Relaxed structures: Ra2Sn

Films of Ra2Sn were cut with (110), (111) or (311) faces. Each has the bulk's composition, and bare surfaces. The in-plane lattice was held at the bulk's, and all atoms relaxed.

Ra2Sn (Fm-3m), relaxed in PBEsol:
{"group": "Fm-3m", "cell": {"a": 8.478}, "sites": [["Ra", "8c", 0.25, 0.25, 0.25], ["Sn", "4a", 0, 0, 0]]}

Ra2Sn (Fm-3m), relaxed in r2SCAN+SOC:
{"group": "Fm-3m", "cell": {"a": 8.64}, "sites": [["Ra", "8c", 0.25, 0.25, 0.25], ["Sn", "4a", 0, 0, 0]]}

The (110) surface of Ra2Sn (Fm-3m), 9.0 Å film, relaxed in r2SCAN:
9
Lattice="6.1205 0 0 0 8.6557 0 0 0 18.9948" pbc="T T F"
Ra 0 2.277 6.47
Ra 0 6.378 6.47
Sn 3.06 4.328 6.55
Sn 0 0 9.497
Ra 3.06 2.158 9.497
Ra 3.06 6.498 9.497
Sn 3.06 4.328 12.445
Ra 0 2.277 12.525
Ra 0 6.378 12.525

The (110) surface of Ra2Sn (Fm-3m), 9.0 Å film, relaxed in PBEsol:
9
Lattice="5.9948 0 0 0 8.478 0 0 0 18.9948" pbc="T T F"
Ra 0 2.217 6.523
Ra 0 6.261 6.523
Sn 2.997 4.239 6.581
Sn 0 0 9.497
Ra 2.997 2.127 9.497
Ra 2.997 6.351 9.497
Sn 2.997 4.239 12.414
Ra 0 2.217 12.471
Ra 0 6.261 12.471

The (110) surface of Ra2Sn (Fm-3m), 9.0 Å film, relaxed in r2SCAN+SOC:
9
Lattice="6.1096 0 0 0 8.6403 0 0 0 18.9948" pbc="T T F"
Ra 0 2.271 6.473
Ra 0 6.369 6.473
Sn 3.055 4.32 6.554
Sn 0 0 9.497
Ra 3.055 2.155 9.497
Ra 3.055 6.485 9.497
Sn 3.055 4.32 12.441
Ra 0 2.271 12.522
Ra 0 6.369 12.522

The (111) surface of Ra2Sn (Fm-3m), 9.8 Å film, relaxed in r2SCAN:
6
Lattice="6.1205 0 0 -3.0602 5.3005 0 0 0 20.3421" pbc="T T F"
Ra 0 0 6.37
Sn 0 3.534 7.641
Ra 3.06 1.767 8.937
Ra 0 3.534 11.405
Sn 3.06 1.767 12.701
Ra 0 0 13.973

The (111) surface of Ra2Sn (Fm-3m), 9.8 Å film, relaxed in PBEsol:
6
Lattice="5.9948 0 0 -2.9974 5.1917 0 0 0 20.3421" pbc="T T F"
Ra 0 0 6.428
Sn 0 3.461 7.681
Ra 2.997 1.731 8.967
Ra 0 3.461 11.375
Sn 2.997 1.731 12.661
Ra 0 0 13.915

The (111) surface of Ra2Sn (Fm-3m), 9.8 Å film, relaxed in r2SCAN+SOC:
6
Lattice="6.1096 0 0 -3.0548 5.2911 0 0 0 20.3421" pbc="T T F"
Ra 0 0 6.376
Sn 0 3.527 7.644
Ra 3.055 1.764 8.941
Ra 0 3.527 11.401
Sn 3.055 1.764 12.698
Ra 0 0 13.966

The (311) surface of Ra2Sn (Fm-3m), 10.2 Å film, relaxed in r2SCAN:
12
Lattice="10.601 0 0 -1.7668 5.8599 0 0 0 21.9467" pbc="T T F"
Ra 0.588 3.374 6.579
Ra 6.834 5.257 7.295
Sn 3.565 4.271 7.784
Ra 5.209 1.57 9.171
Sn 8.886 2.679 9.203
Ra 1.794 3.737 10.874
Ra 8.807 5.852 11.073
Sn 3.482 1.05 12.744
Ra 7.159 2.159 12.775
Sn 7.036 5.318 14.163
Ra 3.767 4.332 14.652
Ra 1.179 0.355 15.368

The (311) surface of Ra2Sn (Fm-3m), 10.2 Å film, relaxed in PBEsol:
12
Lattice="10.3834 0 0 -1.7306 5.7396 0 0 0 21.9467" pbc="T T F"
Ra 0.533 3.291 6.646
Ra 6.747 5.165 7.375
Sn 3.504 4.187 7.783
Ra 5.102 1.538 9.211
Sn 8.698 2.622 9.269
Ra 1.749 3.658 10.834
Ra 8.635 5.734 11.113
Sn 3.416 1.03 12.677
Ra 7.012 2.114 12.736
Sn 6.88 5.205 14.164
Ra 3.637 4.227 14.572
Ra 1.198 0.361 15.301

The (311) surface of Ra2Sn (Fm-3m), 10.2 Å film, relaxed in r2SCAN+SOC:
12
Lattice="10.5822 0 0 -1.7637 5.8495 0 0 0 21.9467" pbc="T T F"
Ra 0.581 3.366 6.586
Ra 6.83 5.25 7.306
Sn 3.562 4.265 7.78
Ra 5.2 1.568 9.171
Sn 8.869 2.674 9.211
Ra 1.791 3.731 10.868
Ra 8.791 5.841 11.079
Sn 3.477 1.048 12.736
Ra 7.146 2.155 12.776
Sn 7.02 5.307 14.167
Ra 3.752 4.322 14.641
Ra 1.183 0.357 15.361
